Relaxed structures from a DFT study of the asymmetric 27.8° grain boundary (2 -8 7)/(-10 4 1) (Σ13) in CsCl-type RuAl

They can include metastable forms and reference structures, such as a clean host or a free molecule. Learned potentials proposed many of the starting structures, and made any amorphous part.

A form of the boundary (109 Al and 109 Ru atoms), relaxed in r2SCAN:
218
Lattice="8.9491 0 -0.0025 2.983 10.7555 0.0089 3.883 -1.2235 30.7149" pbc="T T T"
Al 0 0 0
Ru 6.455 0.716 0.146
Al 3.973 1.378 0.259
Ru 1.491 2.056 0.433
Al 7.956 2.773 0.561
Ru 5.478 3.446 0.686
Al 2.995 4.128 0.778
Ru 9.444 4.826 0.985
Al 6.969 5.519 1.13
Ru 4.496 6.199 1.238
Al 10.944 6.897 1.322
Ru 8.449 7.585 1.554
Al 5.972 8.267 1.69
Ru 3.478 8.954 1.78
Al 9.936 9.67 1.904
Ru 7.461 10.342 2.07
Al 1.993 0.231 2.187
Ru 8.428 0.972 2.337
Al 5.948 1.698 2.536
Ru 3.479 2.341 2.584
Al 9.924 3.043 2.783
Ru 7.471 3.731 2.935
Al 4.992 4.431 3.028
Ru 2.495 5.106 3.093
Al 8.945 5.773 3.353
Ru 6.503 6.486 3.528
Al 3.995 7.177 3.551
Ru 10.429 7.854 3.657
Al 7.937 8.549 3.919
Ru 5.459 9.196 4.065
Al 11.907 9.907 4.111
Ru 6.437 -0.127 4.262
Al 3.97 0.556 4.364
Ru 1.439 1.184 4.464
Al 7.894 1.943 4.702
Al 2.938 3.353 4.791
Ru 5.434 2.777 4.944
Al 10.968 6.04 5.243
Ru 9.464 4.024 5.257
Al 7.055 4.702 5.252
Ru 4.532 5.483 5.474
Al 9.982 8.77 5.838
Al 6.067 7.434 5.925
Ru 3.491 8.071 6.027
Ru 8.564 6.629 6.324
Ru 7.462 9.549 6.336
Al 4.895 10.203 6.314
Al 5.838 0.945 6.479
Ru 8.334 -0.012 6.579
Ru 3.295 1.621 6.58
Al 9.782 2.019 6.624
Ru 3.563 4.088 7.234
Ru 7.532 2.609 7.353
Ru 6.063 4.605 7.577
Al 10.857 6.528 7.688
Ru 4.384 6.673 8.016
Al 8.907 8.582 8.082
Al 8.856 4.578 8.308
Al 3.983 0.115 8.357
Ru 11.468 8.89 8.352
Ru 6.509 0.197 8.718
Al 2.22 2.297 8.688
Al 6.9 6.74 8.777
Ru 4.659 2.489 8.957
Al 4.948 8.903 9.189
Ru 11.402 4.681 9.333
Al 8.938 0.462 9.366
Ru 9.388 6.775 9.57
Al 6.958 2.567 9.815
Ru 7.398 9.037 9.895
Al 4.943 4.836 9.96
Ru 2.455 0.471 10.237
Ru 9.402 2.776 10.278
Al 11.905 7.042 10.275
Ru 7.406 4.931 10.547
Al 9.918 9.172 10.562
Al 4.969 0.648 10.87
Ru 5.417 7.123 10.894
Al 2.976 2.852 11.145
Ru 12.38 9.371 11.177
Al 9.847 5.047 11.421
Ru 7.432 0.779 11.49
Al 7.886 7.23 11.654
Ru 5.413 3.011 11.776
Ru 3.424 5.196 12.031
Al 5.908 9.422 11.974
Al 9.864 0.955 12.2
Ru 10.382 7.393 12.321
Al 7.904 3.141 12.428
Ru 8.405 9.593 12.62
Al 5.928 5.338 12.693
Ru 3.431 1.05 12.908
Al 3.922 7.554 12.981
Ru 10.385 3.257 13.152
Al 10.893 9.74 13.282
Ru 8.379 5.461 13.431
Al 5.916 1.195 13.559
Ru 6.405 7.653 13.713
Al 3.918 3.404 13.853
Ru 13.366 9.888 13.984
Al 10.879 5.601 14.118
Ru 8.388 1.345 14.25
Al 8.902 7.802 14.395
Ru 6.412 3.541 14.521
Al 6.912 10.004 14.678
Ru 4.42 5.749 14.787
Al 10.881 1.472 14.952
Ru 11.385 7.951 15.077
Al 8.905 3.686 15.211
Ru 6.412 -0.598 15.359
Al 6.902 5.874 15.506
Ru 4.422 1.608 15.64
Al 4.925 8.088 15.765
Ru 11.387 3.811 15.93
Al 8.894 -0.444 16.039
Ru 9.395 6.019 16.196
Al 6.904 1.758 16.322
Ru 7.419 8.215 16.467
Al 4.928 3.959 16.599
Ru 2.441 -0.328 16.733
Al 11.889 6.156 16.864
Ru 9.401 1.907 17.004
Al 9.891 8.365 17.158
Ru 7.428 4.099 17.286
Al 4.913 -0.18 17.435
Ru 5.422 6.303 17.565
Al 11.884 2.005 17.737
Ru 12.376 8.51 17.809
Al 9.879 4.222 18.024
Ru 7.401 -0.033 18.097
Al 7.903 6.418 18.289
Ru 5.425 2.167 18.396
Al 5.943 8.604 18.518
Al 9.899 0.138 18.743
Ru 12.383 4.364 18.686
Ru 10.394 6.549 18.942
Al 7.92 2.33 19.063
Ru 8.375 8.781 19.227
Al 5.96 4.513 19.297
Ru 3.426 0.189 19.541
Al 12.831 6.708 19.572
Ru 10.389 2.437 19.823
Al 10.837 8.911 19.847
Al 5.889 0.387 20.155
Ru 8.4 4.629 20.17
Al 3.902 2.518 20.442
Ru 6.404 6.783 20.439
Ru 13.352 9.089 20.48
Ru 8.409 0.522 20.822
Al 10.864 4.724 20.757
Al 8.848 6.993 20.902
Ru 6.419 2.785 21.147
Ru 4.405 4.879 21.384
Al 6.869 9.098 21.351
Al 10.859 0.657 21.528
Ru 11.147 7.07 21.76
Al 8.906 2.82 21.94
Al 13.587 7.263 22.029
Ru 9.298 9.363 21.999
Ru 4.338 0.67 22.365
Al 6.951 4.982 22.409
Al 11.823 9.445 22.36
Al 6.9 0.978 22.635
Ru 11.423 2.887 22.701
Al 4.95 3.032 23.029
Ru 9.744 4.955 23.14
Ru 8.274 6.951 23.364
Ru 12.243 5.472 23.484
Al 6.024 7.54 24.094
Ru 12.511 7.939 24.137
Ru 7.472 9.571 24.138
Al 9.968 8.614 24.238
Al 10.912 -0.644 24.403
Ru 8.345 0.011 24.381
Ru 7.243 2.931 24.393
Ru 12.315 1.489 24.69
Al 9.74 2.126 24.792
Al 5.825 0.79 24.879
Ru 11.275 4.077 25.243
Al 4.839 3.52 25.474
Al 8.752 4.858 25.465
Ru 6.343 5.536 25.46
Ru 10.372 6.782 25.773
Al 12.868 6.207 25.926
Al 7.913 7.617 26.016
Ru 14.368 8.375 26.253
Al 11.836 9.004 26.353
Ru 9.369 9.687 26.456
Al 3.9 -0.347 26.606
Ru 10.348 0.363 26.652
Al 7.869 1.011 26.798
Ru 5.377 1.706 27.06
Al 11.812 2.383 27.166
Ru 9.303 3.073 27.189
Al 6.862 3.787 27.364
Ru 13.311 4.454 27.624
Al 10.815 5.129 27.689
Ru 8.336 5.829 27.782
Al 5.882 6.516 27.934
Ru 12.328 7.219 28.133
Al 9.858 7.862 28.181
Ru 7.379 8.588 28.38
Al 13.814 9.328 28.53
Ru 8.345 -0.782 28.647
Al 5.87 -0.11 28.813
Ru 12.329 0.606 28.937
Al 9.835 1.293 29.027
Ru 7.357 1.975 29.163
Al 4.863 2.662 29.395
Ru 11.311 3.361 29.479
Al 8.838 4.041 29.587
Ru 6.363 4.734 29.732
Al 12.812 5.431 29.939
Ru 10.328 6.114 30.031
Al 7.851 6.787 30.156
Ru 14.316 7.504 30.284
Al 11.834 8.182 30.458
Ru 9.352 8.844 30.571
